Relaxed crystal structures

ZnGe2P2 (P-3m1), relaxed in r2SCAN+rVV10:
{"group": "P-3m1", "cell": {"a": 3.549, "c": 8.259}, "sites": [["Zn", "1a", 0, 0, 0], ["Ge", "2d", "1/3", "2/3", 0.3536], ["P", "2d", "1/3", "2/3", 0.8046]]}

ZnGe2P2 (C2), relaxed in r2SCAN+rVV10:
{"group": "C2", "cell": {"a": 10.906, "b": 10.944, "c": 13.87, "beta": 101.35}, "sites": [["P", "2a", 0, -0.0028, 0], ["P", "2a", 0, 0.5, 0], ["P", "4c", 0.2493, 0.2497, -0.003], ["Zn", "4c", 0.1503, 0.125, 0.0964], ["Zn", "4c", 0.6486, 0.1233, 0.0993], ["Ge", "4c", 0.898, 0.8721, 0.0972], ["Ge", "4c", 0.9009, 0.3761, 0.0983], ["P", "4c", 0.8035, 0.002, 0.1955], ["P", "4c", 0.045, 0.2454, 0.1949], ["P", "4c", 0.5494, 0.2504, 0.1969], ["P", "4c", 0.798, 0.4986, 0.1963], ["Zn", "4c", 0.951, 0.124, 0.3017], ["Zn", "4c", 0.7002, 0.3746, 0.3012], ["Ge", "4c", 0.1965, 0.3736, 0.2852], ["Ge", "4c", 0.9471, 0.6242, 0.2903], ["P", "4c", 0.0996, 0.0001, 0.3988], ["P", "4c", 0.8501, 0.2485, 0.3981], ["Ge", "4c", 0.3455, 0.2487, 0.3948], ["Ge", "4c", 0.1016, 0.4992, 0.394], ["Ge", "4c", 0.2413, 0.1241, 0.5006], ["Ge", "2b", 0, 0.8809, 0.5], ["Ge", "2b", 0, 0.3674, 0.5]]}

ZnGe2P2 (C2), relaxed in r2SCAN+rVV10:
{"group": "C2", "cell": {"a": 10.938, "b": 10.957, "c": 27.084, "beta": 90}, "sites": [["P", "2a", 0, 0, 0], ["P", "2a", 0, 0.4998, 0], ["P", "4c", 0.25, 0.2548, 0.0003], ["Zn", "4c", 0.1248, 0.1271, 0.0491], ["Zn", "4c", 0.6252, 0.1277, 0.0489], ["Ge", "4c", 0.8753, 0.8776, 0.0491], ["Ge", "4c", 0.8747, 0.3771, 0.049], ["P", "4c", 0.753, 0.0032, 0.098], ["P", "4c", -0.0031, 0.2516, 0.098], ["P", "4c", 0.4977, 0.2523, 0.098], ["P", "4c", 0.7523, 0.5023, 0.098], ["Zn", "4c", 0.6249, 0.3774, 0.1468], ["Zn", "4c", 0.1251, 0.3773, 0.1457], ["Ge", "4c", 0.875, 0.1274, 0.148], ["Ge", "4c", 0.875, 0.6274, 0.1471], ["P", "4c", 0.0019, 0.0041, 0.1968], ["P", "4c", 0.0014, 0.5032, 0.1951], ["P", "4c", 0.2486, 0.2515, 0.1953], ["P", "4c", 0.748, 0.2506, 0.1966], ["Ge", "4c", 0.1267, 0.129, 0.2456], ["Ge", "4c", 0.6233, 0.1257, 0.2453], ["Zn", "4c", 0.8742, 0.876, 0.2446], ["Zn", "4c", 0.8758, 0.3787, 0.2442], ["P", "4c", 0.7505, 0.0034, 0.2941], ["P", "4c", -0.0011, 0.2519, 0.2941], ["P", "4c", 0.5039, 0.2553, 0.2944], ["P", "4c", 0.7467, 0.4988, 0.2943], ["Zn", "4c", 0.8745, 0.1278, 0.3463], ["Zn", "4c", 0.6257, 0.3767, 0.3477], ["Ge", "4c", 0.1246, 0.3778, 0.3408], ["Ge", "4c", 0.8753, 0.6271, 0.3398], ["P", "4c", -0.0012, 0.0015, 0.3949], ["P", "4c", 0.7514, 0.253, 0.3962], ["Ge", "4c", 0.2521, 0.2541, 0.3934], ["Ge", "4c", -0.0023, 0.5007, 0.3944], ["Ge", "4c", 0.1213, 0.1236, 0.4451], ["Ge", "4c", 0.6286, 0.131, 0.4467], ["Ge", "4c", 0.8794, 0.8818, 0.4465], ["Ge", "4c", 0.8706, 0.3729, 0.4481], ["Ge", "4c", 0.2476, 0.0033, 0.5], ["Ge", "2b", 0, 0.2489, 0.5], ["Ge", "2b", 0, 0.7538, 0.5]]}

ZnGe2P2 (C2), relaxed in r2SCAN+rVV10:
{"group": "I2", "cell": {"a": 8.606, "b": 16.373, "c": 8.641, "beta": 89.9}, "sites": [["Zn", "2a", 0, 0, 0], ["Ge", "4c", 0.4062, 0.0045, 0.1978], ["Ge", "4c", 0.7998, -0.0003, 0.389], ["P", "4c", 0.2028, 0.0838, 0.0992], ["P", "4c", 0.6052, 0.0858, 0.2954], ["Ge", "2b", 0, 0.0893, 0.5], ["Zn", "4c", 0.2964, 0.1684, 0.9037], ["Zn", "2a", 0, 0.6629, 0], ["Ge", "4c", 0.1146, 0.1711, 0.2925], ["P", "2b", 0, 0.7498, 0.5], ["P", "4c", 0.905, 0.2476, 0.2029], ["P", "4c", 0.3093, 0.2525, 0.3988], ["Ge", "4c", 0.5904, 0.3343, 0.8021], ["Ge", "2a", 0, 0.3264, 0], ["Zn", "4c", 0.8075, 0.3336, 0.4024], ["Ge", "4c", 0.8007, 0.4167, 0.9008], ["P", "4c", 0.6048, 0.4148, 0.3063], ["P", "2b", 0, 0.4214, 0.5]]}

ZnGe2P2 (P-4), relaxed in r2SCAN+rVV10:
{"group": "P-4", "cell": {"a": 8.626, "c": 16.365}, "sites": [["Zn", "1a", 0, 0, 0], ["Ge", "4h", 0.3957, 0.2091, 0.0018], ["P", "4h", 0.2001, 0.1028, 0.0828], ["P", "4h", 0.5989, 0.2977, 0.0837], ["Ge", "2g", 0, 0.5, 0.0861], ["Zn", "4h", 0.2973, 0.9035, 0.164], ["Zn", "2f", 0.5, 0.5, 0.1628], ["Ge", "4h", 0.1112, 0.2942, 0.1706], ["P", "2g", 0, 0.5, 0.7542], ["P", "4h", 0.902, 0.2007, 0.2465], ["P", "4h", 0.3072, 0.4019, 0.251], ["Ge", "4h", 0.591, 0.8013, 0.33], ["Ge", "2e", 0, 0, 0.3268], ["Zn", "4h", 0.805, 0.3986, 0.3334], ["Ge", "4h", 0.7973, 0.8958, 0.4149], ["P", "4h", 0.6001, 0.3038, 0.414], ["P", "2g", 0, 0.5, 0.4175], ["Zn", "1d", 0.5, 0.5, 0.5], ["Ge", "4h", 0.8976, 0.6887, 0.5027]]}

ZnGe2P2 (P1), relaxed in r2SCAN+rVV10:
{"group": "P1", "cell": {"a": 6.691, "b": 6.67, "c": 5.47, "alpha": 65.71, "beta": 65.95, "gamma": 80.02}, "sites": [["Ge", "1a", 0, 0, 0], ["Zn", "1a", 0.5873, 0.7978, 0.7667], ["Ge", "1a", 0.203, 0.6016, 0.5743], ["Ge", "1a", 0.8037, 0.3957, 0.3853], ["Zn", "1a", 0.402, 0.1992, 0.1761], ["P", "1a", 0.3062, 0.8984, 0.1271], ["Ge", "1a", 0.8887, 0.7057, 0.9275], ["P", "1a", 0.4982, 0.493, 0.723], ["P", "1a", 0.1037, 0.2931, 0.5398], ["P", "1a", 0.6994, 0.1053, 0.3315]]}

ZnGe2P2 (P2), relaxed in r2SCAN+rVV10:
{"group": "P2", "cell": {"a": 5.483, "b": 5.479, "c": 54.021, "beta": 89.99}, "sites": [["P", "1a", 0, 0, 0], ["P", "1c", 0.5, 0.509, 0], ["Zn", "2e", 0.25, 0.2545, 0.0245], ["Ge", "2e", 0.75, 0.7545, 0.0245], ["P", "2e", 0.5046, 0.0045, 0.0491], ["P", "2e", -0.0046, 0.5045, 0.0491], ["Zn", "2e", 0.2499, 0.7545, 0.0736], ["Ge", "2e", 0.75, 0.2545, 0.0736], ["P", "2e", 0, 0.009, 0.0982], ["P", "2e", 0.5, 0.5, 0.0982], ["Ge", "2e", 0.25, 0.2546, 0.1227], ["Zn", "2e", 0.7499, 0.7544, 0.1227], ["P", "2e", 0.4953, 0.0044, 0.1472], ["P", "2e", 0.0045, 0.5045, 0.1472], ["Ge", "2e", 0.2498, 0.7546, 0.1718], ["Zn", "2e", 0.7501, 0.2543, 0.1718], ["P", "2e", 0, 0.0001, 0.1964], ["P", "2e", 0.4999, 0.5088, 0.1963], ["Zn", "2e", 0.2502, 0.2549, 0.2209], ["Ge", "2e", 0.7495, 0.7542, 0.2208], ["P", "2e", 0.5048, 0.0044, 0.2454], ["P", "2e", -0.0045, 0.5052, 0.2454], ["Zn", "2e", 0.2485, 0.7565, 0.27], ["Ge", "2e", 0.7507, 0.2541, 0.2699], ["P", "2e", -0.0001, 0.011, 0.2948], ["P", "2e", 0.4994, 0.4996, 0.2942], ["Ge", "2e", 0.252, 0.2581, 0.3192], ["Zn", "2e", 0.7471, 0.7523, 0.3187], ["P", "2e", 0.4923, -0.0011, 0.3435], ["P", "2e", 0.0023, 0.5081, 0.3436], ["Ge", "2e", 0.2509, 0.752, 0.369], ["Zn", "2e", 0.7605, 0.2413, 0.367], ["P", "2e", -0.0042, 0.0007, 0.394], ["Ge", "2e", 0.5177, 0.4935, 0.3928], ["Ge", "2e", 0.2479, 0.253, 0.4192], ["Ge", "2e", 0.7505, 0.7557, 0.4202], ["Ge", "2e", 0.5001, 0.0094, 0.4465], ["Ge", "2e", -0.0015, 0.4998, 0.4465], ["Ge", "2e", 0.2523, 0.7516, 0.4728], ["Ge", "2e", 0.7484, 0.2555, 0.4736], ["Ge", "1b", 0, -0.0004, 0.5], ["Ge", "1d", 0.5, 0.5071, 0.5]]}

ZnGe2P2 (F222), relaxed in r2SCAN+rVV10:
{"group": "F222", "cell": {"a": 5.472, "b": 16.357, "c": 27.202}, "sites": [["Ge", "4a", 0, 0, 0], ["Zn", "8f", 0, 0.3333, 0], ["Zn", "8g", 0, 0, 0.4017], ["Zn", "8g", 0, 0, 0.1989], ["Ge", "16k", -0.0199, 0.1643, 0.0985], ["Ge", "16k", 0.4958, 0.1634, 0.1996], ["P", "16k", 0.2433, 0.0829, 0.0493], ["P", "16k", 0.7423, 0.0803, 0.1497], ["P", "8i", 0.25, 0.0795, 0.25], ["P", "8h", 0.25, 0.25, 0.5483], ["Ge", "8h", 0.25, 0.25, 0.1473], ["Ge", "4d", 0.25, 0.25, 0.75]]}

ZnGe2P2 (P1), relaxed in r2SCAN+rVV10:
{"group": "P1", "cell": {"a": 6.67, "b": 7.716, "c": 8.647, "alpha": 102.9, "beta": 97.48, "gamma": 106.69}, "sites": [["Zn", "1a", 0, 0, 0], ["Zn", "1a", 0.0048, 0.4922, 0.9979], ["Zn", "1a", 0.2084, 0.8965, 0.4035], ["Zn", "1a", 0.5887, 0.6923, 0.2051], ["Ge", "1a", 0.2159, 0.3997, 0.3884], ["Ge", "1a", 0.4043, 0.8039, 0.8124], ["Ge", "1a", 0.4048, 0.2934, 0.8063], ["Ge", "1a", 0.4644, 0.5263, 0.652], ["Ge", "1a", 0.5916, 0.1951, 0.1904], ["Ge", "1a", 0.8122, 0.0927, 0.6066], ["Ge", "1a", 0.8266, 0.6122, 0.6054], ["Ge", "1a", 0.858, 0.32, 0.4449], ["P", "1a", 0.057, 0.2201, 0.8515], ["P", "1a", 0.0572, 0.7273, 0.8576], ["P", "1a", 0.2437, 0.6221, 0.2482], ["P", "1a", 0.2515, 0.1178, 0.2484], ["P", "1a", 0.4587, 0.0215, 0.656], ["P", "1a", 0.6518, 0.9221, 0.0565], ["P", "1a", 0.6532, 0.4241, 0.0497], ["P", "1a", 0.8564, 0.8251, 0.4494]]}
